Relaxed crystal structures

Sr2CoScAsO3 (P4/nmm), relaxed in r2SCAN:
{"group": "P4/nmm", "origin": 2, "cell": {"a": 4.047, "c": 15.477}, "sites": [["Sr", "2c", 0.25, 0.25, 0.1821], ["Sr", "2c", 0.25, 0.25, 0.4124], ["Co", "2a", 0.75, 0.25, 0], ["Sc", "2c", 0.25, 0.25, 0.6957], ["As", "2c", 0.25, 0.25, 0.9258], ["O", "2c", 0.25, 0.25, 0.5679], ["O", "4f", 0.75, 0.25, 0.2828]]}

SrCoO3 (Pm-3m), relaxed in PBE:
{"group": "Pm-3m", "cell": {"a": 3.831}, "sites": [["Sr", "1a", 0, 0, 0], ["Co", "1b", 0.5, 0.5, 0.5], ["O", "3c", 0, 0.5, 0.5]]}

Sr3CoO5 (I4/mcm), relaxed in r2SCAN:
{"group": "I4/mcm", "cell": {"a": 6.858, "c": 11.207}, "sites": [["Sr", "4a", 0, 0, 0.25], ["Sr", "8h", 0.1742, 0.6742, 0], ["Co", "4b", 0, 0.5, 0.25], ["O", "4c", 0, 0, 0], ["O", "16l", 0.1442, 0.6442, 0.6514]]}

Sr2CoO4 (P21), relaxed in r2SCAN:
{"group": "P2_1", "cell": {"a": 5.711, "b": 5.78, "c": 7.004, "beta": 108.9}, "sites": [["Sr", "2a", 0.1935, 0.7947, 0.5359], ["Sr", "2a", 0.2841, 0.75, 0.07], ["Co", "2a", 0.2454, 0.2664, 0.2962], ["O", "2a", 0.4485, 0.2849, 0.1491], ["O", "2a", 0.4122, 0.2338, 0.5586], ["O", "2a", 0.0385, 0.5083, 0.2546], ["O", "2a", 0.0312, 0.0296, 0.2271]]}

Sr3CoO5 (P63), relaxed in r2SCAN:
{"group": "P6_3", "cell": {"a": 7.413, "c": 5.875}, "sites": [["Sr", "6c", 0.0874, 0.3111, 0], ["Co", "2b", "1/3", "2/3", 0.544], ["O", "2a", 0, 0, 0.246], ["O", "2b", "1/3", "2/3", 0.848], ["O", "6c", 0.1153, 0.4275, 0.4462]]}

Sr2Co2O5 (Ima2), relaxed in r2SCAN:
{"group": "Ima2", "cell": {"a": 16.206, "b": 5.411, "c": 5.333}, "sites": [["Sr", "8c", 0.1113, 0.0086, 0.5], ["Co", "4a", 0, 0, 0.0025], ["Co", "4b", 0.25, 0.9359, 0.9625], ["O", "8c", 0.997, 0.2511, 0.2511], ["O", "8c", 0.1427, 0.0249, 0.0108], ["O", "4b", 0.25, 0.8897, 0.6048]]}

Sr3Co2O8 (R-3m), relaxed in r2SCAN:
{"group": "R-3m", "cell": {"a": 5.459, "c": 20.39}, "sites": [["Sr", "3a", 0, 0, 0], ["Sr", "6c", 0, 0, 0.2068], ["Co", "6c", 0, 0, 0.4069], ["O", "6c", 0, 0, 0.3255], ["O", "18h", 0.166, 0.834, 0.1018]]}

Sr2CoO4 (P21/m), relaxed in r2SCAN:
{"group": "P2_1/m", "cell": {"a": 5.588, "b": 7.546, "c": 5.993, "beta": 116.47}, "sites": [["Sr", "2a", 0, 0, 0], ["Sr", "2e", 0.2665, 0.25, 0.6249], ["Co", "2e", 0.645, 0.25, 0.3506], ["O", "2e", 0.2869, 0.25, 0.2239], ["O", "2e", 0.7641, 0.25, 0.6891], ["O", "4f", 0.2286, 0.5606, 0.7355]]}

Sr2CoO4 (Ama2), relaxed in r2SCAN:
{"group": "Ama2", "cell": {"a": 7.589, "b": 9.635, "c": 5.946}, "sites": [["Sr", "4a", 0, 0, 0], ["Sr", "4b", 0.25, 0.1856, 0.4784], ["Co", "4b", 0.25, 0.3528, 0.0323], ["O", "4b", 0.25, 0.4408, 0.7657], ["O", "4b", 0.25, 0.4925, 0.2395], ["O", "8c", 0.0625, 0.2502, 0.1026]]}

Sr3Co2O6 (Immm), relaxed in r2SCAN:
{"group": "Immm", "cell": {"a": 4.028, "b": 3.649, "c": 20.127}, "sites": [["Sr", "2c", 0.5, 0.5, 0], ["Sr", "4i", 0, 0, 0.318], ["Co", "4i", 0, 0, 0.1003], ["O", "4j", 0.5, 0, 0.0898], ["O", "4j", 0.5, 0, 0.4217], ["O", "4i", 0, 0, 0.1954]]}
